Relaxed point defects in CdGeIn2N4 (I-42m)

Each is one defect in a periodic cell, named by the atoms that it adds and removes. Nearby atoms may have rearranged, and its site needn't be the most stable one. Unless it was free, the lattice is the bulk crystal's, which may come from another functional.

One interstitial N atom (Cd8Ge8In16N33, charge -2, atomic moments summing to 0.7 μB), loosely relaxed in r2SCAN:
65
Lattice="-9.9396 0 0 0 -9.9396 0 -4.9698 -4.9698 9.2716" pbc="T T T"
Cd -9.917 -9.91 0.004
Ge -7.433 -7.478 0.031
Ge -2.478 -7.5 0.034
Cd -5.001 -4.995 0.006
Ge -7.412 -2.494 0.034
Cd -5.03 -9.882 0.068
N -1.184 -3.789 0.684
N -8.522 -8.53 1.133
N -3.617 -8.505 1.135
N -6.382 -6.389 1.134
N -3.709 -3.53 1.051
N -6.407 -1.355 1.135
N -1.441 -1.263 1.051
N -1.393 -6.524 1.166
N -8.388 -3.58 1.165
In -2.4 -4.899 2.209
In -10.012 -2.574 2.209
In -2.521 -9.916 2.311
In -4.996 -2.45 2.31
In -7.491 -9.947 2.386
In -9.918 -7.486 2.408
In -4.965 -7.422 2.386
In -7.425 -4.993 2.408
N -8.932 -11.079 3.503
N -3.833 -5.981 3.502
N -3.895 -11.017 3.552
N -11.06 -8.89 3.563
N -6.054 -8.858 3.58
N -8.832 -6.079 3.623
N -11.009 -3.903 3.639
N -6.021 -3.851 3.563
Ge -9.993 -10.004 4.624
Cd -12.409 -7.412 4.626
Ge -4.907 -4.918 4.624
Cd -12.418 -2.493 4.633
Cd -7.499 -2.501 4.628
Ge -4.964 -9.947 4.655
Ge -9.933 -4.978 4.694
Cd -7.42 -7.491 4.832
N -6.045 -11.044 5.731
N -8.936 -8.956 5.708
N -3.866 -8.865 5.73
N -5.954 -5.975 5.706
N -11.032 -11.073 5.761
N -10.988 -6.088 5.784
N -8.823 -3.924 5.786
N -3.838 -3.88 5.761
In -4.984 -12.464 6.941
In -12.388 -9.928 6.942
In -9.911 -12.451 6.973
In -7.459 -9.961 6.952
In -9.833 -7.474 7.001
In -4.95 -7.452 6.951
In -7.437 -5.081 7
In -12.399 -5.001 6.973
N -6.894 -8.016 7.455
N -13.443 -11.409 8.123
N -11.355 -13.496 8.176
N -6.389 -13.517 8.159
N -8.512 -11.359 8.204
N -11.334 -8.523 8.16
N -13.491 -6.4 8.204
N -8.655 -6.257 8.306
Cd -14.73 -10.122 9.226
Ge -7.418 -7.492 9.238

One interstitial Cd atom (Cd9Ge8In16N32, charge +2), loosely relaxed in r2SCAN:
65
Lattice="-9.9396 0 0 0 -9.9396 0 -4.9698 -4.9698 9.2716" pbc="T T T"
N -8.516 -8.545 1.027
N -3.624 -8.476 1.008
N -1.326 -6.453 1.023
N -6.365 -6.393 1.023
N -8.455 -3.651 1.014
N -6.432 -1.355 1.016
N -3.522 -3.554 1.16
N -1.421 -1.451 1.162
In -2.482 -9.764 2.2
In -2.459 -5.157 2.221
In -9.744 -2.514 2.21
In -5.135 -2.493 2.21
In -7.449 -9.907 2.295
In -9.876 -7.475 2.293
In -5.005 -7.459 2.293
In -7.432 -5.034 2.292
Cd -2.469 -2.476 3.202
N -3.989 -10.918 3.324
N -10.91 -3.996 3.356
N -8.838 -11.027 3.501
N -10.997 -8.866 3.499
N -6.049 -8.86 3.518
N -8.841 -6.067 3.517
N -3.885 -6.074 3.505
N -6.045 -3.915 3.503
Ge -9.919 -9.949 4.59
Ge -4.964 -9.943 4.597
Cd -7.444 -7.463 4.593
Cd -2.47 -7.472 4.601
Ge -9.916 -4.992 4.608
Ge -4.963 -4.995 4.594
Cd -7.441 -2.502 4.599
N -6.037 -11.03 5.687
N -8.84 -8.865 5.669
N -3.881 -8.872 5.692
N -11.001 -6.07 5.694
N -6.046 -6.071 5.675
N -8.84 -3.909 5.698
Cd -12.391 -12.465 5.775
N -10.913 -10.946 5.84
N -3.968 -4.003 5.845
In -7.431 -9.91 6.886
In -9.883 -7.465 6.895
In -4.999 -7.478 6.893
In -7.446 -5.028 6.901
In -9.771 -12.43 6.989
In -5.1 -12.447 6.98
In -12.405 -9.816 6.983
In -12.419 -5.143 6.99
N -11.36 -13.492 8.036
N -13.471 -11.384 8.045
N -6.42 -13.577 8.167
N -8.458 -11.287 8.165
N -11.271 -8.491 8.161
N -6.367 -8.544 8.158
N -13.56 -6.452 8.171
N -8.518 -6.395 8.164
Ge -12.411 -12.439 9.201
Ge -7.439 -12.432 9.224
Cd -4.946 -9.971 9.196
Ge -12.411 -7.474 9.224
Cd -9.946 -4.97 9.2
Cd -9.909 -9.935 9.254
Ge -7.441 -7.472 9.251
Cd -4.973 -4.998 9.255

One interstitial Ge atom (Cd8Ge9In16N32, charge +4), loosely relaxed in r2SCAN:
65
Lattice="-9.9396 0 0 0 -9.9396 0 -4.9698 -4.9698 9.2716" pbc="T T T"
Ge -2.483 -7.62 0
Ge -7.451 -7.483 0
Ge -2.486 -2.321 0.001
N -3.593 -8.557 1.095
N -8.554 -8.515 1.1
N -6.415 -6.414 1.145
N -1.55 -6.237 1.057
N -3.422 -3.711 1.055
N -8.489 -3.524 1.145
N -6.351 -1.423 1.097
N -1.377 -1.385 1.098
In -7.453 -9.94 2.306
In -2.485 -9.941 2.311
In -4.976 -7.471 2.331
In -9.907 -7.42 2.338
In -9.93 -2.471 2.33
In -5.003 -2.515 2.344
In -7.454 -4.971 2.368
In -2.486 -4.967 2.783
N -3.863 -11.059 3.479
N -8.856 -11 3.527
N -6.049 -8.882 3.528
N -11.044 -8.821 3.475
N -8.89 -6 3.547
N -6.014 -3.941 3.545
N -3.944 -6.133 3.638
N -10.96 -3.81 3.635
Ge -4.942 -9.974 4.564
Ge -9.963 -9.908 4.562
Cd -7.436 -7.404 4.559
Cd -7.47 -2.539 4.56
Cd -12.437 -12.373 4.698
Cd -12.407 -7.508 4.698
Ge -4.995 -5.006 4.708
Ge -9.911 -4.939 4.708
N -5.995 -11.103 5.633
N -8.914 -8.776 5.631
N -10.987 -10.969 5.721
N -3.922 -8.907 5.722
N -11.022 -6.03 5.739
N -3.886 -3.91 5.737
N -6.077 -6.091 5.792
N -8.832 -3.85 5.793
In -7.455 -9.941 6.486
In -9.971 -12.392 6.926
In -4.96 -12.442 6.936
In -12.424 -9.941 6.899
In -4.936 -7.487 6.929
In -9.947 -7.441 6.936
In -12.423 -4.97 6.961
In -7.453 -4.971 6.959
N -13.459 -11.388 8.123
N -11.392 -8.491 8.119
N -11.324 -13.483 8.166
N -6.344 -13.524 8.173
N -8.389 -11.206 8.214
N -6.519 -8.672 8.218
N -13.526 -6.392 8.171
N -8.564 -6.355 8.172
Cd -14.576 -9.934 9.26
Cd -10.27 -9.936 9.266
Ge -7.452 -9.941 9.269
Ge -12.423 -7.427 9.27
Cd -14.865 -4.969 9.269
Cd -9.983 -4.968 9.264

One interstitial Ge atom (Cd8Ge9In16N32, charge +2), loosely relaxed in r2SCAN:
65
Lattice="-9.9396 0 0 0 -9.9396 0 -4.9698 -4.9698 9.2716" pbc="T T T"
Cd -0.06 -9.93 0.004
Cd -4.995 -4.968 0.004
Cd -8.483 -4.946 0.03
Ge -2.63 -2.412 0.031
Ge -7.343 -2.344 0.058
Ge -0.975 -4.6 0.434
N -1.571 -6.302 1.025
N -8.574 -8.51 1.054
N -3.585 -8.49 1.138
N -6.452 -6.348 1.102
N -3.638 -3.552 1.141
N -1.462 -1.409 1.089
N -6.271 -1.268 1.109
N -8.206 -3.362 1.381
In -7.482 -9.9 2.305
In -2.518 -9.929 2.327
In -5.024 -7.455 2.334
In -9.97 -7.39 2.253
In -9.983 -2.521 2.315
In -5.02 -2.44 2.392
In -2.656 -4.909 2.533
In -7.352 -4.989 2.604
N -8.892 -10.999 3.463
N -11.036 -8.808 3.467
N -3.911 -10.978 3.575
N -6.101 -8.838 3.554
N -8.918 -6.051 3.551
N -3.982 -6.084 3.616
N -11.072 -3.876 3.61
N -5.987 -3.855 3.69
Ge -9.947 -9.907 4.536
Cd -7.516 -12.381 4.611
Ge -5.02 -9.913 4.643
Cd -2.507 -7.461 4.622
Cd -2.564 -12.421 4.67
Cd -7.486 -7.453 4.678
Ge -9.986 -4.978 4.667
Ge -4.978 -4.991 4.773
N -10.993 -11.023 5.613
N -6.086 -11.008 5.73
N -8.925 -8.848 5.693
N -3.949 -8.832 5.746
N -11.066 -6.064 5.743
N -8.873 -3.896 5.71
N -6.072 -6.088 5.827
N -3.903 -3.903 5.825
In -12.344 -9.897 6.718
In -9.995 -12.435 6.879
In -7.576 -9.997 6.854
In -9.98 -7.463 6.934
In -5.031 -12.402 6.957
In -4.996 -7.499 7.042
In -12.445 -5.005 6.99
In -7.486 -4.949 6.95
N -13.315 -11.48 7.965
N -8.633 -11.35 8.132
N -8.587 -6.367 8.134
N -11.29 -13.566 8.156
N -6.426 -13.475 8.183
N -6.571 -8.606 8.185
N -11.402 -8.537 8.186
N -13.532 -6.389 8.249
Ge -12.361 -12.532 9.239
Ge -7.575 -12.434 9.218
Cd -9.867 -14.858 9.27

One interstitial Ge atom (Cd8Ge9In16N32, charge +3, atomic moments summing to 0.7 μB), loosely relaxed in r2SCAN:
65
Lattice="-9.9396 0 0 0 -9.9396 0 -4.9698 -4.9698 9.2716" pbc="T T T"
Cd -4.902 -9.898 0.02
Cd -0.067 -9.919 -0.001
Cd -8.431 -4.961 0.009
Cd -4.998 -4.96 0.001
Ge -7.372 -2.334 0.032
Ge -2.632 -2.403 0.056
Ge -0.929 -4.67 0.369
N -1.541 -6.288 1.047
N -8.574 -8.521 1.056
N -3.574 -8.469 1.14
N -6.469 -6.334 1.091
N -3.626 -3.561 1.142
N -1.463 -1.398 1.098
N -6.298 -1.306 1.116
N -8.288 -3.365 1.36
In -7.478 -9.901 2.309
In -2.516 -9.911 2.339
In -9.944 -7.411 2.279
In -5.035 -7.447 2.327
In -10.002 -2.462 2.356
In -5.012 -2.447 2.395
In -2.674 -4.915 2.535
In -7.367 -4.996 2.613
N -8.875 -10.989 3.486
N -11.029 -8.808 3.485
N -6.101 -8.835 3.547
N -3.91 -10.977 3.568
N -8.913 -6.059 3.562
N -3.993 -6.089 3.615
N -11.059 -3.897 3.563
N -6.001 -3.853 3.677
Cd -7.512 -12.383 4.629
Cd -2.554 -12.425 4.648
Ge -9.936 -9.903 4.556
Ge -5.021 -9.911 4.634
Cd -2.511 -7.456 4.621
Cd -7.482 -7.458 4.682
Ge -9.983 -4.983 4.665
Ge -4.988 -4.989 4.765
N -10.984 -11.04 5.608
N -6.082 -10.999 5.733
N -8.922 -8.839 5.721
N -3.95 -8.832 5.739
N -11.072 -6.059 5.74
N -8.88 -3.895 5.712
N -6.08 -6.08 5.83
N -3.9 -3.896 5.8
In -12.351 -9.914 6.685
In -9.988 -12.435 6.892
In -5.029 -12.41 6.941
In -7.567 -9.995 6.856
In -10 -7.46 6.944
In -4.977 -7.48 7.018
In -12.445 -4.988 6.978
In -7.498 -4.951 6.957
N -13.31 -11.498 7.955
N -8.624 -11.332 8.14
N -8.591 -6.378 8.146
N -11.282 -13.573 8.168
N -6.428 -13.468 8.18
N -11.437 -8.554 8.19
N -6.531 -8.596 8.23
N -13.542 -6.367 8.235
Ge -12.364 -12.544 9.244
Ge -7.571 -12.427 9.209

One interstitial In atom (Cd8Ge8In17N32, charge +3), loosely relaxed in r2SCAN:
65
Lattice="-9.9396 0 0 0 -9.9396 0 -4.9698 -4.9698 9.2716" pbc="T T T"
Cd -9.941 -9.941 0.025
Ge -7.444 -7.451 0.01
Ge -2.469 -7.471 0.04
Ge -7.466 -2.473 0.036
Ge -2.49 -2.496 0.008
N -3.549 -8.566 1.111
N -8.525 -8.526 1.09
N -1.373 -6.394 1.113
N -8.561 -3.553 1.109
N -6.389 -1.378 1.11
N -1.416 -1.417 1.09
N -6.444 -6.45 1.296
N -3.495 -3.5 1.29
In -4.972 -4.974 1.58
In -7.515 -9.942 2.324
In -2.421 -9.942 2.326
In -9.937 -7.521 2.329
In -9.937 -2.425 2.322
In -4.978 -7.717 2.409
In -7.714 -4.984 2.41
In -2.226 -4.963 2.407
In -4.958 -2.228 2.408
N -3.949 -5.993 3.373
N -5.991 -3.95 3.375
N -8.867 -11.013 3.587
N -3.81 -10.937 3.621
N -11.012 -8.869 3.593
N -6.129 -8.945 3.625
N -8.943 -6.132 3.625
N -10.935 -3.812 3.619
Cd -2.501 -7.443 4.618
Ge -4.967 -4.972 4.646
Cd -7.441 -2.502 4.609
Cd -12.403 -12.406 4.693
Ge -9.938 -9.944 4.694
Ge -4.967 -9.943 4.688
Cd -7.475 -7.478 4.697
Ge -9.939 -4.97 4.687
N -5.993 -11.106 5.722
N -3.947 -8.782 5.729
N -11.102 -5.992 5.724
N -6.042 -6.047 5.718
N -8.779 -3.946 5.727
N -3.893 -3.897 5.718
N -10.992 -10.998 5.847
N -8.886 -8.892 5.854
In -9.918 -12.555 6.903
In -7.317 -9.964 6.898
In -12.552 -9.926 6.899
In -9.956 -7.319 6.894
In -4.953 -12.472 7.004
In -4.984 -7.412 7.007
In -12.467 -4.955 7.006
In -7.409 -4.986 7.003
N -8.452 -11.425 8.09
N -11.43 -8.448 8.078
N -11.337 -13.493 8.192
N -6.368 -13.512 8.217
N -13.49 -11.343 8.191
Cd -9.928 -9.924 8.186
N -6.387 -8.543 8.191
N -13.512 -6.367 8.219
N -8.537 -6.389 8.19
Cd -4.968 -9.943 9.253
Cd -9.937 -4.973 9.253

One interstitial In atom (Cd8Ge8In17N32, charge +1), loosely relaxed in r2SCAN:
65
Lattice="-9.9396 0 0 0 -9.9396 0 -4.9698 -4.9698 9.2716" pbc="T T T"
Cd -9.889 -9.933 0.009
Cd -5.071 -9.935 0.026
Cd -9.297 -4.986 0.008
Cd -5.077 -4.965 0.008
In -1.967 -4.959 0.004
Ge -7.4 -2.437 0.016
Ge -2.559 -7.642 0.065
N -3.68 -8.618 1.129
N -8.503 -8.523 1.101
N -6.385 -6.38 1.121
N -3.449 -3.621 1.071
N -1.41 -1.367 1.064
N -8.42 -3.472 1.207
N -6.34 -1.421 1.151
N -1.643 -6.536 1.346
In -7.443 -9.944 2.336
In -2.505 -9.949 2.324
In -9.9 -7.45 2.341
In -9.974 -2.478 2.297
In -4.931 -2.509 2.331
In -4.994 -7.461 2.361
In -7.399 -4.969 2.406
In -2.547 -4.977 2.731
N -8.875 -11.02 3.506
N -3.865 -11.046 3.543
N -11.042 -8.865 3.486
N -8.862 -6.016 3.55
N -6.06 -8.871 3.575
N -5.994 -3.888 3.561
N -10.988 -3.832 3.608
N -3.982 -6.114 3.677
Ge -4.943 -9.956 4.615
Ge -9.975 -9.94 4.556
Cd -7.431 -7.397 4.64
Cd -7.469 -2.509 4.562
Cd -12.433 -12.393 4.723
Cd -12.405 -7.503 4.652
Ge -5.007 -4.961 4.729
Ge -9.912 -4.944 4.674
N -8.951 -8.787 5.612
N -6.02 -11.07 5.675
N -10.96 -11.013 5.725
N -3.892 -8.889 5.745
N -11.032 -6.029 5.71
N -6.066 -6.04 5.803
N -8.833 -3.859 5.751
N -3.904 -3.884 5.78
In -7.515 -9.924 6.557
In -12.36 -9.93 6.881
In -9.961 -7.434 6.926
In -9.902 -12.395 6.958
In -5.006 -12.423 6.981
In -4.932 -7.455 6.952
In -12.411 -4.956 6.952
In -7.468 -4.956 6.965
N -6.627 -8.349 7.933
N -11.296 -13.496 8.145
N -13.375 -11.443 8.061
N -6.376 -13.53 8.223
N -8.422 -11.279 8.218
N -11.351 -8.518 8.166
N -13.475 -6.376 8.185
N -8.661 -6.269 8.167
Ge -7.536 -7.25 9.22
Ge -12.363 -12.471 9.267

One interstitial In atom (Cd8Ge8In17N32, charge +2, atomic moments summing to 0.7 μB), loosely relaxed in r2SCAN:
65
Lattice="-9.9396 0 0 0 -9.9396 0 -4.9698 -4.9698 9.2716" pbc="T T T"
Cd -9.891 -9.934 0.007
Cd -5.068 -9.935 0.019
Ge -7.395 -7.503 0
Cd -9.261 -4.977 0.007
Cd -5.074 -4.965 0.006
In -1.948 -4.959 0.002
Ge -7.4 -2.434 0.018
Ge -2.558 -7.64 0.06
N -3.678 -8.613 1.126
N -8.505 -8.526 1.103
N -6.388 -6.376 1.119
N -3.448 -3.628 1.074
N -6.336 -1.418 1.149
N -1.411 -1.366 1.068
N -8.427 -3.467 1.214
N -1.631 -6.526 1.334
In -7.443 -9.947 2.337
In -2.506 -9.946 2.325
In -9.896 -7.452 2.343
In -9.979 -2.473 2.307
In -4.93 -2.51 2.333
In -4.998 -7.465 2.359
In -7.397 -4.968 2.413
In -2.552 -4.975 2.732
N -8.875 -11.017 3.509
N -3.865 -11.045 3.541
N -11.043 -8.859 3.485
N -8.863 -6.014 3.547
N -6.061 -8.873 3.576
N -5.992 -3.89 3.564
N -10.991 -3.835 3.606
N -3.982 -6.118 3.671
Ge -4.944 -9.958 4.616
Ge -9.975 -9.935 4.558
Cd -7.432 -7.397 4.633
Cd -7.469 -2.51 4.56
Cd -12.434 -12.392 4.721
Cd -12.407 -7.504 4.653
Ge -5.005 -4.968 4.73
Ge -9.915 -4.946 4.674
N -8.952 -8.781 5.615
N -6.023 -11.07 5.678
N -10.962 -11.011 5.725
N -3.894 -8.889 5.747
N -11.034 -6.03 5.71
N -6.07 -6.044 5.804
N -8.835 -3.858 5.75
N -3.903 -3.886 5.776
In -7.521 -9.928 6.552
In -12.363 -9.933 6.877
In -9.966 -7.435 6.93
In -9.901 -12.394 6.957
In -5.01 -12.43 6.975
In -4.93 -7.454 6.951
In -12.411 -4.956 6.952
In -7.472 -4.956 6.964
N -6.624 -8.357 7.942
N -11.299 -13.491 8.144
N -13.387 -11.446 8.065
N -6.378 -13.531 8.22
N -8.419 -11.273 8.217
N -11.357 -8.521 8.168
N -13.477 -6.375 8.186
N -8.656 -6.277 8.165
Ge -7.537 -7.254 9.23

N in place of one Cd atom (Cd7Ge8In16N33, charge +1), loosely relaxed in r2SCAN:
64
Lattice="-9.9396 0 0 0 -9.9396 0 -4.9698 -4.9698 9.2716" pbc="T T T"
Ge -2.542 -2.511 0.033
Ge -7.41 -2.467 0.147
N -8.77 -10.136 0.437
N -8.55 -8.867 0.712
N -3.591 -8.501 1.078
N -6.521 -6.48 1.092
N -1.4 -6.388 1.063
N -3.643 -3.65 1.064
N -8.563 -3.533 1.117
N -1.531 -1.484 1.14
N -6.291 -1.421 1.196
In -2.48 -9.932 2.227
In -10.011 -7.528 2.259
In -4.998 -7.455 2.28
In -7.502 -4.985 2.308
In -2.487 -4.98 2.296
In -9.989 -2.404 2.273
In -4.888 -2.52 2.385
In -7.372 -10.101 2.524
N -11.028 -8.883 3.511
N -8.918 -6.107 3.463
N -3.92 -6.061 3.504
N -11.024 -3.894 3.509
N -6.066 -3.929 3.511
N -8.888 -11.054 3.611
N -3.887 -10.953 3.554
N -6.067 -8.815 3.563
Cd -2.467 -12.383 4.589
Cd -2.512 -7.461 4.585
Cd -7.509 -7.419 4.633
Ge -9.969 -4.993 4.593
Ge -4.974 -4.981 4.612
Ge -9.957 -9.921 4.651
Ge -4.978 -9.919 4.658
Cd -7.443 -2.558 4.671
N -11.041 -10.98 5.747
N -6.063 -11.001 5.727
N -8.884 -8.837 5.744
N -11.062 -6.066 5.708
N -6.065 -6.021 5.744
N -8.858 -3.97 5.703
N -3.909 -3.861 5.677
N -3.922 -8.794 5.769
In -9.858 -12.398 6.858
In -12.458 -9.911 6.942
In -7.479 -9.945 6.949
In -5.132 -7.471 6.924
In -9.967 -7.433 6.949
In -12.389 -4.854 6.853
In -5.024 -12.469 6.956
In -7.45 -4.97 7.043
N -11.237 -13.478 8.067
N -6.454 -13.438 8.124
N -13.525 -11.354 8.117
N -8.596 -11.284 8.185
N -6.397 -8.545 8.203
N -11.47 -8.418 8.15
N -8.567 -6.407 8.177
N -13.368 -5.817 8.614
Ge -12.377 -12.443 9.072
Ge -7.483 -12.411 9.226
Cd -10.047 -9.951 9.257
Cd -14.904 -9.944 9.265
Cd -9.938 -4.968 9.268

N in place of one Cd atom (Cd7Ge8In16N33, charge +3), loosely relaxed in r2SCAN:
64
Lattice="-9.9396 0 0 0 -9.9396 0 -4.9698 -4.9698 9.2716" pbc="T T T"
Cd -5.027 -5.044 0.023
Ge -2.505 -2.509 0.059
Ge -2.548 -7.346 0.195
Ge -7.316 -2.592 0.21
N -8.797 -8.772 0.688
N -3.555 -8.553 1.117
N -6.498 -6.498 1.092
N -1.38 -6.323 1.138
N -8.548 -3.574 1.121
N -3.644 -3.645 1.066
N -6.319 -1.39 1.137
N -1.489 -1.492 1.176
In -7.536 -10.001 2.267
In -2.442 -9.972 2.305
In -9.997 -7.531 2.283
In -5.02 -7.496 2.334
In -7.49 -5.03 2.349
In -9.968 -2.451 2.302
In -2.485 -4.916 2.377
In -4.905 -2.487 2.385
N -6.132 -8.9 3.494
N -8.899 -6.134 3.51
N -3.914 -6.073 3.488
N -6.067 -3.914 3.493
N -8.876 -11.02 3.553
N -3.897 -10.963 3.583
N -11.019 -8.875 3.56
N -10.968 -3.905 3.58
Cd -12.358 -12.364 4.581
Ge -5.018 -9.911 4.65
Cd -7.488 -7.496 4.641
Cd -2.515 -7.465 4.608
Ge -4.987 -4.994 4.577
Cd -7.468 -2.516 4.607
Ge -9.928 -9.934 4.665
Ge -9.915 -5.019 4.657
N -3.883 -3.887 5.627
N -6.082 -11.033 5.744
N -6.063 -6.055 5.675
N -11.001 -11.001 5.779
N -8.867 -8.871 5.791
N -3.976 -8.772 5.78
N -11.04 -6.083 5.755
N -8.785 -3.968 5.782
In -4.885 -12.4 6.828
In -12.403 -4.884 6.842
In -9.891 -12.452 6.906
In -12.457 -9.89 6.893
In -7.432 -9.925 6.977
In -9.917 -7.437 6.978
In -5.061 -7.347 7.021
In -7.351 -5.049 7.021
N -11.325 -13.512 8.114
N -8.431 -11.448 8.146
N -13.514 -11.322 8.104
N -11.439 -8.449 8.141
N -6.374 -8.517 8.206
N -8.515 -6.374 8.207
N -13.957 -5.641 8.447
N -5.685 -13.907 8.454
N -14.511 -14.473 8.92
Ge -12.447 -12.44 9.119
Cd -4.962 -9.935 9.233
Cd -9.929 -4.963 9.235

N in place of one Cd atom (Cd7Ge8In16N33, charge -1), loosely relaxed in r2SCAN:
64
Lattice="-9.9396 0 0 0 -9.9396 0 -4.9698 -4.9698 9.2716" pbc="T T T"
Ge -2.568 -2.53 0.033
Ge -7.384 -2.439 0.128
N -9.096 -0.219 0.322
N -8.476 -8.924 0.818
N -3.604 -8.489 1.069
N -6.489 -6.475 1.094
N -1.41 -6.39 1.055
N -3.671 -3.674 1.064
N -8.531 -3.529 1.105
N -1.62 -1.538 1.212
N -6.274 -1.41 1.199
In -9.931 -7.607 2.115
In -2.495 -9.912 2.241
In -9.965 -2.373 2.238
In -4.992 -7.45 2.311
In -7.497 -4.99 2.309
In -2.476 -4.983 2.297
In -7.397 -10.012 2.427
In -4.88 -2.503 2.402
N -8.923 -6.141 3.427
N -11.008 -8.86 3.481
N -3.903 -6.053 3.522
N -10.999 -3.884 3.489
N -6.062 -3.928 3.518
N -8.863 -11.036 3.584
N -3.887 -10.927 3.587
N -6.06 -8.814 3.581
Cd -2.459 -12.393 4.585
Ge -9.946 -9.913 4.622
Cd -2.505 -7.482 4.598
Ge -9.958 -5.015 4.561
Ge -4.976 -4.984 4.632
Ge -4.976 -9.88 4.7
Cd -7.474 -7.404 4.659
Cd -7.438 -2.525 4.651
N -11.032 -10.971 5.727
N -6.056 -11.003 5.743
N -8.877 -8.837 5.728
N -11.051 -6.064 5.696
N -8.856 -3.973 5.68
N -3.898 -3.859 5.686
N -3.937 -8.762 5.836
N -6.05 -6.03 5.765
In -9.878 -12.408 6.843
In -7.451 -9.903 6.948
In -9.966 -7.443 6.935
In -12.417 -4.918 6.883
In -5.018 -12.473 6.97
In -12.466 -9.93 6.95
In -7.452 -4.975 7.025
In -4.965 -7.286 7.124
N -11.263 -13.49 8.055
N -6.47 -13.437 8.123
N -8.594 -11.279 8.144
N -11.446 -8.441 8.148
N -13.518 -11.383 8.154
N -6.383 -8.503 8.194
N -8.579 -6.407 8.175
N -13.444 -5.948 8.575
Ge -12.397 -12.503 9.14
Ge -7.499 -12.396 9.212
Cd -9.945 -14.9 9.257
Cd -10.061 -9.974 9.251
Cd -4.968 -9.931 9.262

N in place of one Cd atom (Cd7Ge8In16N33, charge +2, atomic moments summing to 0.7 μB), loosely relaxed in r2SCAN:
64
Lattice="-9.9396 0 0 0 -9.9396 0 -4.9698 -4.9698 9.2716" pbc="T T T"
Ge -7.413 -2.466 0.14
N -8.843 -10.143 0.42
N -8.578 -8.869 0.713
N -3.599 -8.503 1.074
N -6.513 -6.474 1.086
N -1.394 -6.389 1.06
N -3.6 -3.606 1.086
N -8.566 -3.536 1.105
N -1.618 -1.569 1.243
N -6.304 -1.41 1.185
In -9.996 -7.534 2.245
In -2.536 -9.876 2.297
In -5.003 -7.447 2.281
In -7.499 -4.992 2.304
In -2.473 -4.993 2.296
In -9.932 -2.453 2.336
In -4.908 -2.508 2.384
In -7.37 -10.08 2.513
N -11.019 -8.879 3.507
N -8.917 -6.106 3.459
N -3.914 -6.055 3.492
N -11.029 -3.892 3.513
N -6.064 -3.927 3.498
N -8.877 -11.041 3.608
N -3.89 -10.965 3.561
N -6.057 -8.817 3.567
Cd -12.411 -12.39 4.62
Cd -7.504 -7.418 4.63
Cd -2.506 -7.449 4.586
Ge -9.962 -4.994 4.595
Ge -4.967 -4.976 4.602
Ge -9.955 -9.921 4.653
Ge -4.976 -9.916 4.671
Cd -7.428 -2.547 4.671
N -11.038 -10.98 5.747
N -6.051 -11.009 5.737
N -8.881 -8.835 5.74
N -11.065 -6.056 5.704
N -6.061 -6.016 5.728
N -8.858 -3.954 5.695
N -3.912 -3.863 5.68
N -3.907 -8.792 5.77
In -9.859 -12.393 6.867
In -12.456 -9.916 6.946
In -7.47 -9.943 6.933
In -9.974 -7.431 6.93
In -5.101 -7.447 6.906
In -12.39 -4.853 6.855
In -5.025 -12.483 6.972
In -7.446 -4.956 7.006
N -11.239 -13.482 8.07
N -13.524 -11.361 8.121
N -6.439 -13.476 8.163
N -8.58 -11.278 8.19
N -6.373 -8.529 8.181
N -11.455 -8.421 8.157
N -8.565 -6.392 8.155
N -13.406 -5.832 8.596
Ge -12.376 -12.448 9.076
Ge -7.477 -12.415 9.231
Cd -10.04 -9.95 9.249
Ge -7.544 -7.512 9.22
Cd -4.964 -9.952 9.256
Cd -9.942 -4.967 9.26

N in place of one Cd atom (Cd7Ge8In16N33, charge +4, atomic moments summing to 0.7 μB), loosely relaxed in r2SCAN:
64
Lattice="-9.9396 0 0 0 -9.9396 0 -4.9698 -4.9698 9.2716" pbc="T T T"
Cd -5.023 -5.041 0.009
Ge -2.533 -7.349 0.186
Ge -7.319 -2.577 0.2
N -8.794 -8.769 0.703
N -3.55 -8.555 1.102
N -6.492 -6.491 1.087
N -1.373 -6.322 1.132
N -8.551 -3.57 1.104
N -3.616 -3.617 1.084
N -6.319 -1.381 1.129
N -1.589 -1.597 1.284
In -7.523 -9.988 2.264
In -9.985 -7.518 2.28
In -5.019 -7.485 2.325
In -7.481 -5.029 2.338
In -2.489 -9.908 2.368
In -2.476 -4.934 2.375
In -9.902 -2.501 2.366
In -4.925 -2.477 2.38
N -8.866 -11.008 3.549
N -6.118 -8.895 3.49
N -8.896 -6.12 3.507
N -3.91 -6.067 3.48
N -6.061 -3.912 3.482
N -3.894 -10.975 3.583
N -11.006 -8.865 3.557
N -10.979 -3.9 3.582
Cd -12.368 -12.373 4.612
Ge -5.015 -9.907 4.649
Cd -7.488 -7.495 4.627
Cd -2.512 -7.448 4.614
Ge -4.983 -4.989 4.569
Cd -7.449 -2.513 4.611
Ge -9.927 -9.934 4.666
Ge -9.912 -5.015 4.658
N -3.889 -3.893 5.64
N -6.07 -11.034 5.74
N -6.061 -6.053 5.661
N -11 -11.002 5.775
N -8.864 -8.867 5.783
N -3.961 -8.776 5.773
N -11.044 -6.071 5.751
N -8.786 -3.957 5.775
In -4.888 -12.405 6.839
In -9.893 -12.45 6.911
In -12.452 -9.894 6.899
In -12.41 -4.888 6.856
In -7.436 -9.937 6.956
In -9.929 -7.437 6.956
In -5.051 -7.35 6.987
In -7.352 -5.041 6.989
N -11.329 -13.514 8.117
N -13.516 -11.324 8.107
N -11.427 -8.451 8.146
N -8.434 -11.439 8.153
N -6.364 -8.515 8.181
N -8.516 -6.365 8.185
N -5.7 -13.921 8.482
N -13.973 -5.661 8.48
N -14.521 -14.484 8.952
Ge -12.446 -12.439 9.121
Cd -4.961 -9.937 9.224
Ge -7.523 -7.526 9.244
Cd -9.932 -4.96 9.229
